Relaxed structures from a DFT study of interstitial S at the asymmetric 70° grain boundary (10 -6 -4 1)/(8 -6 -2 -9) in hcp Ru

They can include metastable forms and reference structures, such as a clean host or a free molecule. Learned potentials proposed many of the starting structures, and made any amorphous part.

The boundary with its guest (Ru236S2), relaxed in r2SCAN:
238
Lattice="9.7382 0 0.0047 4.1066 10.3436 0.0002 1.9079 -5.4339 32.5372" pbc="T T T"
Ru 10.282 10.172 0.014
Ru 6.55 8.14 0.314
Ru 3.909 8.477 0.286
Ru 9.912 6.438 0.538
Ru 2.787 6.101 0.575
Ru 8.801 4.066 0.826
Ru 6.181 4.414 0.787
Ru 2.446 2.383 1.026
Ru 5.067 2.039 1.094
Ru 8.422 0.33 1.297
Ru 1.314 0.021 1.354
Ru 8.796 8.66 1.579
Ru 11.392 8.309 1.668
Ru 5.045 6.59 1.782
Ru 7.678 6.284 1.945
Ru 3.924 4.24 2.146
Ru 11.05 4.587 2.127
Ru 9.943 2.201 2.401
Ru 7.304 2.564 2.421
Ru 6.162 0.194 2.675
Ru 3.539 0.508 2.668
Ru 3.897 8.887 2.905
Ru 6.517 8.497 2.961
Ru 12.579 6.483 3.319
Ru 9.977 6.793 3.26
Ru 8.805 4.431 3.501
Ru 6.155 4.757 3.511
Ru 5.035 2.399 3.743
Ru 2.412 2.702 3.709
Ru 8.376 0.692 3.897
Ru 1.295 0.381 4.016
S 5.098 6.892 4.117
Ru 8.916 8.98 4.197
Ru 11.475 8.669 4.478
Ru 7.658 6.664 4.579
Ru 3.844 4.5 4.827
Ru 11.023 4.94 4.825
Ru 9.936 2.527 5.02
Ru 7.275 2.894 5.089
Ru 3.583 0.82 5.309
Ru 6.169 0.512 5.427
Ru 9.754 7.191 5.949
Ru 8.788 4.819 6.055
Ru 8.636 0.379 6.326
Ru 5 2.744 6.336
Ru 12.216 6.841 6.31
Ru 5.629 7.453 6.278
Ru 7.629 8.851 6.285
Ru 6.256 5.033 6.424
Ru 1.499 0.147 6.636
Ru 2.352 2.767 6.57
Ru 11.035 9.018 7.249
Ru 3.662 4.88 7.256
Ru 13.589 8.716 7.3
Ru 9.624 2.349 7.475
Ru 10.795 4.84 7.549
Ru 6.963 1.709 7.758
Ru 7.777 6.675 7.955
Ru 4.263 1.372 8.265
Ru 7.992 4.135 8.258
Ru 4.704 -1.253 8.461
Ru 5.195 6.367 8.636
Ru 5.483 3.716 8.698
Ru 6.198 8.787 8.747
Ru 1.652 1.134 8.904
Ru 2.788 3.424 9.177
Ru 12.215 6.102 9.176
Ru 8.831 0.703 9.341
Ru 13.317 8.43 9.609
Ru 9.563 5.688 9.686
Ru 9.961 3.083 9.834
Ru 6.212 0.312 9.86
Ru 10.707 8.086 9.955
Ru 7.332 2.642 10.279
Ru 6.921 5.312 10.257
Ru 3.563 -0.073 10.471
Ru 8.042 7.683 10.478
Ru 4.317 4.95 10.734
Ru 4.693 2.287 10.772
Ru 10.733 -0.386 11.008
Ru 5.451 7.339 11.053
Ru 11.463 4.602 11.301
Ru 11.836 1.967 11.371
Ru 8.053 -0.773 11.576
Ru 12.555 6.954 11.634
Ru 8.821 4.23 11.837
Ru 9.197 1.584 11.866
Ru 5.446 -1.141 12.07
Ru 9.947 6.598 12.122
Ru 6.562 1.214 12.386
Ru 6.198 3.835 12.36
Ru 2.835 -1.516 12.618
Ru 7.319 6.214 12.689
Ru 3.958 0.847 12.941
Ru 3.589 3.468 12.897
Ru 9.954 -1.867 13.17
Ru 4.703 5.854 13.202
Ru 10.691 3.108 13.438
Ru 11.071 0.49 13.477
Ru 7.325 -2.242 13.707
Ru 11.814 5.477 13.755
Ru 8.448 0.115 14.018
Ru 8.069 2.729 13.962
Ru 8.818 7.729 14.233
Ru 9.193 5.118 14.283
Ru 5.827 -0.244 14.546
Ru 5.45 2.371 14.505
Ru 6.57 4.745 14.811
Ru 6.191 7.362 14.775
Ru 2.83 2.003 15.038
Ru 3.205 -0.62 15.081
Ru 13.313 6.985 15.303
Ru 3.949 4.372 15.351
Ru 10.323 -0.977 15.628
Ru 9.946 1.634 15.577
Ru 10.687 6.622 15.847
Ru 11.064 4.008 15.888
Ru 7.323 1.27 16.118
Ru 7.701 -1.35 16.162
Ru 8.445 3.634 16.418
Ru 8.067 6.254 16.374
Ru 4.704 0.896 16.647
Ru 5.082 -1.719 16.688
Ru 5.445 5.881 16.908
Ru 5.823 3.27 16.958
Ru 2.456 -2.081 17.232
Ru 11.82 0.532 17.184
Ru 12.939 2.9 17.497
Ru 12.563 5.524 17.454
Ru 9.199 0.159 17.724
Ru 9.577 -2.458 17.76
Ru 10.318 2.533 18.03
Ru 9.941 5.148 17.99
Ru 6.95 -2.825 18.302
Ru 6.576 -0.214 18.253
Ru 7.32 4.789 18.518
Ru 7.699 2.175 18.574
Ru 3.954 -0.573 18.78
Ru 8.444 7.146 18.828
Ru 5.077 1.796 19.098
Ru 4.698 4.414 19.058
Ru 11.065 -0.95 19.333
Ru 5.814 6.771 19.366
Ru 12.18 1.436 19.639
Ru 11.81 4.057 19.595
Ru 8.449 -1.31 19.846
Ru 12.933 6.42 19.917
Ru 9.206 3.69 20.149
Ru 9.57 1.069 20.175
Ru 5.822 -1.694 20.413
Ru 10.323 6.044 20.465
Ru 6.948 0.674 20.698
Ru 6.572 3.32 20.669
Ru 3.213 -2.05 20.901
Ru 7.716 5.677 20.959
Ru 4.305 0.302 21.235
Ru 3.932 2.937 21.164
Ru 10.318 -2.435 21.482
Ru 5.035 5.29 21.527
Ru 11.452 -0.046 21.801
Ru 11.076 2.617 21.763
Ru 7.727 -2.779 22.057
Ru 12.206 4.977 22.065
Ru 8.848 -0.409 22.279
Ru 8.437 2.262 22.257
Ru 5.062 -3.182 22.58
Ru 5.807 1.821 22.702
Ru 9.556 4.592 22.675
Ru 6.205 -0.784 22.85
Ru 2.451 -3.526 22.927
Ru 6.937 4.201 23.195
Ru 3.554 -1.198 23.359
Ru 12.98 1.48 23.359
Ru 14.117 3.77 23.631
Ru 9.571 -3.883 23.789
Ru 10.285 1.188 23.837
Ru 10.573 -1.463 23.9
Ru 11.064 6.157 24.075
Ru 7.776 0.768 24.277
Ru 11.505 3.532 24.27
Ru 7.992 -1.771 24.58
Ru 8.805 3.195 24.777
Ru 4.973 0.064 24.986
Ru 6.145 2.555 25.061
Ru 2.179 -3.812 25.236
Ru 4.734 -4.114 25.287
Ru 12.106 0.024 25.28
Ru 14.269 4.757 25.899
Ru 13.417 2.137 25.965
Ru 9.512 -0.129 26.111
Ru 3.552 -1.937 26.225
Ru 10.768 2.16 26.2
Ru 7.132 4.525 26.209
Ru 8.139 -3.947 26.25
Ru 10.139 -2.549 26.258
Ru 6.981 0.085 26.48
Ru 6.014 -2.287 26.586
Ru 9.6 4.392 27.108
Ru 12.185 4.084 27.227
Ru 8.494 2.01 27.446
Ru 5.833 2.377 27.516
Ru 4.745 -0.036 27.71
Ru 11.924 0.404 27.709
Ru 8.11 -1.76 27.957
Ru 4.294 -3.765 28.058
Ru 6.852 -4.076 28.339
S 10.655 -1.982 28.425
Ru 14.473 4.523 28.519
Ru 7.393 4.212 28.639
Ru 13.356 2.202 28.826
Ru 10.733 2.505 28.792
Ru 9.613 0.147 29.025
Ru 6.964 0.473 29.034
Ru 3.189 -1.579 29.216
Ru 5.791 -1.889 29.275
Ru 2.134 -3.983 29.625
Ru 9.252 -3.593 29.574
Ru 12.229 4.396 29.867
Ru 9.607 4.71 29.861
Ru 8.465 2.34 30.114
Ru 5.826 2.703 30.134
Ru 4.719 0.317 30.408
Ru 11.844 0.664 30.389
Ru 8.091 -1.38 30.591
Ru 10.724 -1.686 30.753
Ru 4.377 -3.405 30.867
Ru 6.972 -3.756 30.957
Ru 7.346 4.574 31.239
Ru 14.454 4.883 31.181
Ru 10.701 2.865 31.442
Ru 13.322 2.521 31.51
Ru 9.588 0.49 31.748
Ru 6.968 0.838 31.71
Ru 5.856 -1.534 31.998
Ru 12.981 -1.197 31.96
Ru 11.859 -3.573 32.249
Ru 9.218 -3.236 32.221
Ru 5.486 -5.268 32.521
